Relaxed structures from a DFT study of one added water molecule (whole or as two hydroxyls) in amorphous InGaZnO4 (cooled at 270 K/ps)

They can include metastable forms and reference structures, such as a clean host or a free molecule. Learned potentials proposed many of the starting structures, and made any amorphous part.

A periodic cell (Ga24H2In24O97Zn24), relaxed in HSE06:
171
Lattice="12.9055 0 0 0 12.9055 0 0 0 12.9055" pbc="T T T"
Zn 11.656 1.955 0.075
Ga 3.871 2.747 0.235
O 9.846 5.912 0.228
H 6.495 6.412 0.274
O 6.078 9.566 0.267
O 0.414 0.972 0.401
In 10.389 7.92 0.402
O 3.03 9.834 0.597
In 3.789 6.127 0.721
H 8.02 6.298 0.755
Zn 1.498 11.176 0.782
O 5.501 12.474 0.809
O 7.851 3.73 0.896
In 0.537 7.001 0.861
O 0.87 4.93 0.982
O 7.12 6.54 1.041
O 12.743 10.322 1.051
O 8.53 11.495 1.202
O 8.681 8.72 1.38
O 5.271 2.64 1.488
Zn 9.586 4.285 1.463
O 10.518 2.552 1.664
In 9.661 0.415 1.765
O 2.768 2.318 1.874
O 4.633 7.69 2.035
O 11.759 7.743 1.988
Ga 1.196 1.245 2.073
In 6.654 8.479 2.083
Ga 6.683 3.552 2.222
Ga 3.2 8.876 2.164
O 1.8 12.426 2.232
Zn 6.699 11.915 2.299
O 1.762 7.752 2.376
O 3.591 5.18 2.542
Zn 9.037 10.219 2.688
In 1.768 4.163 2.769
Zn 12.413 9.595 2.805
O 8.051 0.241 3.003
O 0.327 2.609 2.986
O 9.381 5.385 2.998
In 4.475 1.773 3.213
O 11.169 0.394 3.258
O 6.405 5.008 3.342
Zn 10.665 6.742 3.259
O 7.122 10.155 3.322
O 3.69 10.04 3.443
O 10.697 10.329 3.712
O 4.859 12.707 3.704
O 6.66 2.426 3.787
In 11.257 2.519 3.806
In 4.676 6.397 3.853
In 2.867 11.909 3.883
Ga 7.972 6.092 3.955
O 6.538 7.469 4.023
O 9.103 7.691 4.25
In 1.221 7.358 4.375
O 0.697 9.351 4.373
Ga 7.903 1.198 4.504
O 1.547 5.305 4.528
Ga 11.178 11.956 4.506
O 2.308 0.921 4.58
O 11.988 7.026 4.746
O 9.379 2.192 4.835
O 4.19 3.042 4.821
O 3.317 7.728 5.027
O 0.05 11.971 5.129
In 6.069 3.898 5.271
O 10.955 4.187 5.255
In 7.065 9.045 5.315
Ga 3.709 9.505 5.291
Zn 5.601 12.026 5.371
In 10.402 8.657 5.487
O 7.899 5.133 5.566
Ga 0.871 0.576 5.686
O 7.284 0.042 5.835
O 12.633 2.038 5.756
O 4.855 5.554 5.827
O 5.364 10.149 5.787
O 2.526 10.855 5.751
O 10.225 12.611 5.919
Zn 2.849 5.04 5.959
Ga 11.52 5.741 5.966
Ga 0.651 10.379 5.99
Zn 3.291 1.909 6.064
O 8.73 9.784 6.226
In 9.121 3.576 6.378
O 11.788 9.776 6.356
O 6.951 2.646 6.742
O 4.764 0.384 6.856
Zn 11.078 1.153 6.858
Ga 0.377 3.373 6.875
O 2.245 3.375 6.949
O 10.222 6.776 6.868
O 12.852 5.132 7.112
Zn 8.201 6.344 7.116
In 8.89 11.621 7.085
O 1.983 0.558 7.198
O 6.808 7.732 7.208
Ga 6.516 0.933 7.451
In 4.722 6.949 7.506
O 2.873 6.044 7.664
O 10.266 2.611 7.773
O 12.472 0.32 7.938
O 3.679 8.767 7.911
O 0.84 10.281 7.996
Ga 3.514 12.846 8.106
O 8.124 4.58 8.153
Zn 11.795 9.889 8.231
Zn 1.835 8.498 8.428
O 7.492 12.476 8.366
Ga 1.077 1.283 8.712
O 0.149 2.874 8.683
Zn 6.551 3.519 8.678
Zn 2.859 4.407 8.692
O 0.318 7.423 8.746
O 10.265 11.207 8.661
Zn 10.55 7.035 8.774
Ga 0.296 5.644 8.902
O 6.313 9.957 8.998
O 6.031 1.698 9.117
Ga 4.468 9.85 9.144
O 3.398 11.365 9.13
Ga 7.071 8.087 9.189
O 3.09 1.351 9.263
O 8.604 6.916 9.307
O 4.556 3.966 9.47
O 5.56 7.005 9.474
In 11.07 3.089 9.619
O 11.448 5.375 9.575
O 11.032 8.682 9.56
In 11.52 12.618 9.619
Ga 7.001 11.503 9.839
Ga 8.388 5.171 9.88
O 1.524 4.919 10.037
In 1.38 11.138 10.033
Ga 4.513 2.179 10.06
O 0.797 0.316 10.271
O 10.531 1.263 10.434
Zn 10.072 10.134 10.36
Zn 12.688 8.232 10.522
O 1.519 9.148 10.466
O 6.917 4.422 10.685
Zn 5.204 5.408 10.716
O 12.21 11.062 10.8
O 9.526 4.07 10.851
O 8.509 11.391 10.922
O 7.432 8.639 11.022
O 4.37 9.4 11.007
O 5.755 12.082 11.066
Zn 9.252 0.287 11.527
O 12.224 3.475 11.738
In 11.142 5.257 11.704
Ga 5.775 8.357 11.721
O 4.949 1.881 11.819
Zn 2.696 8.666 11.847
Ga 1.588 0.703 11.909
O 2.391 2.308 11.929
Zn 7.819 3.234 11.955
In 1.438 4.179 11.963
O 2.413 11.939 12.023
O 12.135 7.144 12.075
O 7.794 1.306 12.183
O 5.279 6.683 12.227
Ga 6.157 0.568 12.299
O 10.227 9.691 12.268
O 3.601 4.444 12.455
In 4.473 11.085 12.524
O 2.247 7.02 12.585
In 8.153 10.101 12.626
Zn 11.554 11.189 12.726
O 10.682 0.085 12.902
